Relaxed crystal structures

Ca3NBr3 (P21/m), relaxed in r2SCAN+rVV10:
{"group": "P2_1/m", "cell": {"a": 8.034, "b": 3.838, "c": 11.034, "beta": 92.66}, "sites": [["Ca", "2e", 0.0847, 0.25, 0.3972], ["Ca", "2e", 0.1247, 0.25, 0.8428], ["Ca", "2e", 0.6795, 0.25, 0.3749], ["N", "2e", 0.1209, 0.25, 0.6218], ["Br", "2e", 0.1334, 0.25, 0.1266], ["Br", "2e", 0.6214, 0.25, 0.6305], ["Br", "2e", 0.6197, 0.25, 0.1206]]}

Ca5P8 (C2/m), relaxed in r2SCAN+rVV10:
{"group": "C2/m", "cell": {"a": 6.884, "b": 11.857, "c": 7.456, "beta": 108.15}, "sites": [["Ca", "2a", 0, 0, 0], ["Ca", "4g", 0, 0.3244, 0], ["Ca", "4h", 0, 0.1653, 0.5], ["P", "4i", 0.2775, 0, 0.7431], ["P", "4i", 0.4476, 0, 0.3364], ["P", "8j", 0.2319, 0.3471, 0.74]]}

CaP (P-62m), relaxed in r2SCAN+rVV10:
{"group": "P-62m", "cell": {"a": 7.61, "c": 5.705}, "sites": [["Ca", "3f", 0.3082, 0, 0], ["Ca", "3g", 0.6425, 0, 0.5], ["P", "2e", 0, 0, 0.3036], ["P", "4h", "1/3", "2/3", 0.2015]]}

Ca5P3H (P63/mcm), relaxed in r2SCAN+rVV10:
{"group": "P6_3/mcm", "cell": {"a": 8.228, "c": 6.507}, "sites": [["Ca", "4d", "1/3", "2/3", 0], ["Ca", "6g", 0.2492, 0, 0.25], ["P", "6g", 0.6094, 0, 0.25], ["H", "2b", 0, 0, 0]]}

CaC2 (C2/m), relaxed in r2SCAN+rVV10:
{"group": "C2/m", "cell": {"a": 7.152, "b": 3.805, "c": 7.359, "beta": 107.04}, "sites": [["Ca", "4i", 0.2022, 0, 0.2463], ["C", "4i", 0.0796, 0, 0.5643], ["C", "4i", 0.4507, 0, 0.0576]]}

Ca2C3 (C2/m), relaxed in r2SCAN+rVV10:
{"group": "C2/m", "cell": {"a": 5.366, "b": 5.259, "c": 5.28, "beta": 104.37}, "sites": [["Ca", "4i", 0.6872, 0, 0.2821], ["C", "2a", 0, 0, 0], ["C", "4i", 0.1834, 0, 0.222]]}

Ca2SiO4 (Pnma), relaxed in r2SCAN+rVV10:
{"group": "Pnma", "cell": {"a": 11.149, "b": 6.727, "c": 5.065}, "sites": [["Ca", "4a", 0, 0, 0], ["Ca", "4c", 0.2193, 0.25, 0.4895], ["Si", "4c", 0.4034, 0.25, 0.9274], ["O", "4c", 0.0394, 0.25, 0.703], ["O", "4c", 0.4073, 0.25, 0.2481], ["O", "8d", 0.1629, 0.555, 0.2968]]}
